Relaxed structures: CuAu(101) on Ta2C(0001) (anti-CdI2 structure)

The metal film is strained to fit the substrate, and the learned potential PET-MAD placed it. DFT then relaxed the substrate's upper half and the film's two nearest planes, with the rest of the film rigid.

The strained film alone (32 Au and 32 Cu atoms), relaxed in r2SCAN+rVV10:
64
Lattice="-4.6542 -8.0614 0 10.8599 -2.6871 0 0 0 27.5647" pbc="T T F"
Au 5.405 -10.432 15.237
Au 2.693 -9.757 15.229
Au -0.027 -9.086 15.239
Au -2.744 -8.428 15.249
Au 6.368 -6.08 15.24
Au 3.657 -5.392 15.231
Au 0.945 -4.72 15.238
Au -1.769 -4.041 15.235
Cu 7.257 -8.614 15.301
Cu 4.534 -7.933 15.305
Cu 1.818 -7.261 15.314
Cu -0.906 -6.587 15.313
Cu 8.197 -4.241 15.314
Cu 5.501 -3.571 15.311
Cu 2.792 -2.902 15.281
Cu 0.06 -2.229 15.303
Cu 4.135 -9.751 17.498
Cu 1.43 -9.082 17.495
Cu -1.29 -8.41 17.51
Au 5.983 -7.903 17.548
Cu -4.011 -7.736 17.506
Au 0.555 -6.567 17.548
Cu 7.826 -6.061 17.507
Au -2.16 -5.895 17.537
Cu 5.105 -5.384 17.504
Cu 2.393 -4.713 17.501
Au 9.667 -4.209 17.547
Cu -0.322 -4.043 17.502
Au 1.522 -2.195 17.536
Au 3.27 -7.232 17.55
Au 6.951 -3.543 17.55
Au 4.238 -2.867 17.556
Au 5.569 -9.777 19.77
Au 2.855 -9.105 19.77
Au 0.14 -8.433 19.77
Cu 7.412 -7.929 19.77
Au -2.575 -7.761 19.77
Cu 4.697 -7.257 19.77
Cu 1.982 -6.586 19.77
Cu -0.733 -5.914 19.77
Au 6.539 -5.41 19.77
Au 3.824 -4.738 19.77
Au 1.109 -4.067 19.77
Cu 8.381 -3.563 19.77
Au -1.606 -3.395 19.77
Cu 5.666 -2.891 19.77
Cu 2.951 -2.219 19.77
Cu 0.236 -1.547 19.77
Cu 4.315 -8.975 21.986
Cu 1.6 -8.304 21.986
Cu -1.115 -7.632 21.986
Au 6.158 -7.128 21.986
Cu -3.83 -6.96 21.986
Au 3.443 -6.456 21.986
Au 0.728 -5.784 21.986
Cu 8 -5.281 21.986
Au -1.987 -5.113 21.986
Cu 5.285 -4.609 21.986
Cu 2.57 -3.937 21.986
Au 9.842 -3.433 21.986
Cu -0.145 -3.265 21.986
Au 7.127 -2.761 21.986
Au 4.412 -2.09 21.986
Au 1.697 -1.418 21.986

The substrate's slab alone (24 C and 48 Ta atoms), relaxed in r2SCAN+rVV10:
72
Lattice="-4.6542 -8.0614 0 10.8599 -2.6871 0 0 0 27.5647" pbc="T T F"
Ta 4.656 -9.853 5.5
Ta -3.101 -7.166 5.5
Ta 0.001 -7.166 5.5
Ta 3.104 -7.166 5.5
Ta 6.207 -7.166 5.5
Ta -1.55 -4.479 5.5
Ta 1.553 -4.479 5.5
Ta 4.656 -4.479 5.5
Ta 7.758 -4.479 5.5
Ta 0.001 -1.792 5.5
Ta 3.104 -1.792 5.5
Ta 6.207 -1.792 5.5
C -1.551 -8.062 6.71
C 1.552 -8.062 6.71
C 4.655 -8.062 6.71
C -3.102 -5.375 6.71
C 0.001 -5.375 6.71
C 3.103 -5.375 6.71
C 6.206 -5.375 6.71
C -1.551 -2.687 6.71
C 1.552 -2.688 6.71
C 4.655 -2.688 6.71
C 7.758 -2.688 6.71
C 0.001 0 6.71
Ta 0 -8.957 7.956
Ta 3.103 -8.957 7.956
Ta 6.206 -8.957 7.956
Ta -1.551 -6.27 7.956
Ta 1.551 -6.27 7.956
Ta 4.654 -6.27 7.956
Ta 7.757 -6.27 7.956
Ta 0 -3.583 7.956
Ta 3.103 -3.583 7.956
Ta 6.206 -3.583 7.956
Ta 9.309 -3.583 7.956
Ta 1.551 -0.896 7.956
Ta 4.649 -9.848 10.431
Ta -3.108 -7.161 10.431
Ta -0.005 -7.161 10.431
Ta 3.098 -7.161 10.431
Ta 6.2 -7.161 10.431
Ta -1.557 -4.474 10.431
Ta 1.546 -4.474 10.431
Ta 4.649 -4.474 10.431
Ta 7.752 -4.474 10.431
Ta -0.005 -1.787 10.431
Ta 3.098 -1.787 10.431
Ta 6.2 -1.787 10.431
C 6.203 -10.745 11.674
C -1.554 -8.058 11.674
C 1.548 -8.058 11.674
C 4.651 -8.058 11.674
C 7.754 -8.058 11.674
C -0.003 -5.371 11.674
C 3.1 -5.371 11.674
C 6.203 -5.371 11.674
C 9.306 -5.371 11.674
C 1.548 -2.684 11.674
C 4.651 -2.684 11.674
C 7.754 -2.684 11.674
Ta -0.001 -8.955 12.886
Ta 3.102 -8.955 12.886
Ta 6.205 -8.955 12.886
Ta -1.552 -6.268 12.886
Ta 1.551 -6.268 12.886
Ta 4.653 -6.268 12.886
Ta 7.756 -6.268 12.886
Ta -0.001 -3.581 12.886
Ta 3.102 -3.581 12.886
Ta 6.205 -3.581 12.886
Ta 9.308 -3.581 12.886
Ta 1.551 -0.894 12.886

The strained film alone (32 Au and 32 Cu atoms), relaxed in r2SCAN+rVV10:
64
Lattice="-4.6542 -8.0614 0 10.8599 -2.6871 0 0 0 27.5647" pbc="T T F"
Au 5.482 -10.059 15.029
Au 2.767 -9.387 15.029
Au 0.052 -8.716 15.029
Au -2.663 -8.044 15.029
Au 6.451 -5.693 15.029
Au 3.736 -5.021 15.029
Au 1.021 -4.349 15.029
Au -1.694 -3.677 15.029
Cu 7.323 -8.232 15.094
Cu 4.608 -7.56 15.094
Cu 1.893 -6.889 15.094
Cu -0.822 -6.217 15.094
Cu 8.293 -3.866 15.094
Cu 5.578 -3.194 15.094
Cu 2.863 -2.522 15.094
Cu 0.148 -1.85 15.094
Cu 4.2 -9.41 17.293
Cu 1.485 -8.738 17.293
Cu -1.23 -8.066 17.293
Au 6.043 -7.565 17.343
Cu -3.944 -7.395 17.293
Au 3.328 -6.893 17.343
Au 0.613 -6.222 17.343
Cu 7.885 -5.715 17.293
Au -2.102 -5.55 17.343
Cu 5.17 -5.043 17.293
Cu 2.455 -4.372 17.293
Au 9.728 -3.87 17.343
Cu -0.26 -3.7 17.293
Au 7.013 -3.199 17.343
Au 4.298 -2.527 17.343
Au 1.583 -1.855 17.343
Au 5.608 -9.53 19.563
Au 2.893 -8.858 19.563
Au 0.178 -8.186 19.563
Cu 7.45 -7.682 19.563
Au -2.537 -7.514 19.563
Cu 4.735 -7.01 19.563
Cu 2.02 -6.339 19.563
Cu -0.695 -5.667 19.563
Au 6.577 -5.163 19.563
Au 3.862 -4.491 19.563
Au 1.147 -3.82 19.563
Cu 8.419 -3.316 19.563
Au -1.568 -3.148 19.563
Cu 5.704 -2.644 19.563
Cu 2.989 -1.972 19.563
Cu 0.275 -1.3 19.563
Cu 4.353 -8.728 21.779
Cu 1.638 -8.057 21.779
Cu -1.077 -7.385 21.779
Au 6.196 -6.881 21.779
Cu -3.792 -6.713 21.779
Au 3.481 -6.209 21.779
Au 0.766 -5.537 21.779
Cu 8.038 -5.034 21.779
Au -1.949 -4.866 21.779
Cu 5.323 -4.362 21.779
Cu 2.608 -3.69 21.779
Au 9.88 -3.186 21.779
Cu -0.107 -3.018 21.779
Au 7.165 -2.515 21.779
Au 4.45 -1.843 21.779
Au 1.735 -1.171 21.779
